Relaxed point defects in LaGaGe (P3m1)

Each is one defect in a periodic cell, named by the atoms that it adds and removes. Nearby atoms may have rearranged, and its site needn't be the most stable one. Unless it was free, the lattice is the bulk crystal's, which may come from another functional.

One La vacancy (Ga18Ge18La17), relaxed in r2SCAN:
53
Lattice="6.339 -3.6598 -9.2085 0 7.3196 -9.2085 0 0 27.6256" pbc="T T T"
Ga 4.22 2.436 -11.871
La 4.23 -0.009 -9.19
La 2.107 3.667 -9.19
Ga 4.249 2.453 -7.236
La 4.221 -0.009 -4.593
La 2.102 3.66 -4.593
Ga 4.206 2.429 -2.664
Ga 2.094 -1.209 -2.638
Ga 0 2.418 -2.638
Ge 4.216 -2.434 -2.014
Ge 2.099 1.212 -1.953
Ge 0 4.869 -2.014
La 4.216 0.001 0.019
La 2.109 3.651 0.019
Ga 1.974 -1.139 1.759
Ga 0 2.279 1.759
Ga 4.215 2.433 1.956
Ge 4.17 -2.408 2.572
Ge 2.111 1.219 2.62
Ge 0 4.815 2.572
La 0 0 4.64
La 4.22 0.009 4.615
La 2.118 3.65 4.615
Ga 2.119 -1.223 6.546
Ga 0 2.447 6.546
Ga 4.245 2.451 6.571
Ge 4.238 -2.447 7.183
Ge 2.123 1.226 7.195
Ge 0 4.893 7.183
La 0 0 9.216
La 4.232 0.008 9.228
La 2.123 3.661 9.228
Ga 4.365 2.52 10.968
Ga 2.09 -1.206 11.181
Ga 0 2.413 11.181
Ge 4.22 -2.437 11.799
Ge 2.169 1.252 11.781
Ge 0 4.873 11.799
La 0 0 13.801
La 4.237 0 13.824
La 2.119 3.669 13.824
Ga 2.133 -1.231 15.753
Ga 0 2.462 15.753
Ge 2.101 1.213 16.391
Ge 4.24 -2.448 16.464
Ge 0 4.896 16.464
La 0 0 18.445
Ga 2.124 -1.226 20.373
Ga 0 2.453 20.373
Ge 4.228 -2.441 21.037
Ge 2.119 1.223 21.007
Ge 0 4.882 21.037
La 0 0 23.017

One Ga vacancy (Ga17Ge18La18), relaxed in r2SCAN:
53
Lattice="6.339 -3.6598 -9.2085 0 7.3196 -9.2085 0 0 27.6256" pbc="T T T"
Ga 4.229 2.438 -11.881
La 2.127 3.668 -9.173
La 4.236 -0.006 -9.143
Ga 4.266 2.448 -7.224
Ge 4.224 4.879 -6.601
La 4.241 -0.008 -4.643
La 2.107 3.656 -4.59
Ga 2.113 -1.217 -2.672
Ga 4.223 2.438 -2.672
Ga 2.11 6.098 -2.672
Ga 0 2.44 -2.632
Ge 4.23 -2.438 -2.009
Ge 2.109 1.222 -1.996
Ge 0 4.875 -1.996
Ge 4.215 4.874 -1.97
La 4.218 0.005 0.02
La 0 7.31 0.02
La 0 0.012 0.065
La 2.102 3.654 0.065
Ga 2.14 -1.19 1.985
Ga 4.213 2.402 1.985
Ga 2.073 6.108 1.985
Ge 2 1.285 2.437
Ge 0 4.75 2.437
Ge 4.218 4.875 2.58
La 0 0.017 4.565
La 4.201 0.014 4.583
La 2.098 3.651 4.565
La 0 7.291 4.583
Ga 0 2.44 6.494
Ga 4.226 2.443 6.537
Ge 2.109 1.222 7.2
Ge 0 4.875 7.2
La 4.212 0.008 9.244
La 2.121 3.665 9.229
La 0 7.304 9.244
Ga 0 2.44 11.142
Ga 4.199 2.47 11.193
Ga 2.126 6.062 11.193
Ge 2.115 1.219 11.816
Ge 0 4.882 11.816
La 4.232 -0.004 13.827
La 2.138 3.674 13.792
Ga 2.116 -1.222 15.745
Ga 0 2.44 15.72
Ge 4.23 -2.437 16.421
Ge 2.124 1.214 16.447
Ge 0 4.892 16.447
Ga 0 2.44 20.354
Ge 4.339 -2.375 20.854
Ge 2.121 1.216 20.997
Ge 0 4.889 20.997
La 0 0.007 23.035

One Ge vacancy (Ga18Ge17La18), relaxed in r2SCAN:
53
Lattice="6.339 -3.6598 -9.2085 0 7.3196 -9.2085 0 0 27.6256" pbc="T T T"
La 6.331 3.657 -18.375
Ga 4.222 2.438 -11.877
Ge 6.336 1.215 -11.225
La 4.239 -0.007 -9.153
La 2.13 3.675 -9.172
La 6.338 3.652 -9.198
Ga 4.277 2.442 -7.207
Ge 4.213 4.879 -6.649
La 4.239 -0.007 -4.656
La 6.333 -3.655 -4.645
La 6.334 3.628 -4.645
La 2.112 3.659 -4.607
Ga 2.114 -1.215 -2.66
Ga 6.337 -1.218 -2.719
Ga 4.223 2.437 -2.66
Ga 2.112 6.096 -2.665
Ga 0.001 2.44 -2.644
Ge 4.23 -2.437 -2.019
Ge 2.106 1.225 -2.006
Ge 4.223 4.875 -1.99
La 4.222 0.003 0.015
La 6.335 3.639 0.037
La 2.112 3.669 0.042
Ga 2.074 6.108 1.991
Ga 2.129 -1.141 2.056
Ga 4.166 2.387 2.056
Ga 1.939 1.321 2.406
Ge 0.007 4.732 2.417
Ge 4.225 4.874 2.54
Ge 6.334 1.233 2.559
La 4.204 0.014 4.576
La 2.106 3.664 4.563
Ga 4.23 2.444 6.543
Ge 2.108 1.223 7.177
Ge 0.001 4.876 7.189
La 4.212 0.009 9.23
La 2.12 3.666 9.219
Ga 0 2.441 11.147
Ga 4.2 2.47 11.2
Ga 2.137 6.056 11.21
Ge 2.114 1.22 11.804
La 4.236 -0.005 13.807
La 2.139 3.682 13.772
Ga 2.113 -1.214 15.749
Ga 0.003 2.439 15.705
Ge 4.23 -2.434 16.4
Ge 2.119 1.217 16.446
Ge 0.003 4.886 16.427
Ga 0 2.441 20.353
Ge 4.358 -2.371 20.834
Ge 2.123 1.215 20.973
Ge 0.005 4.885 20.957
La 0.001 0.002 23.019
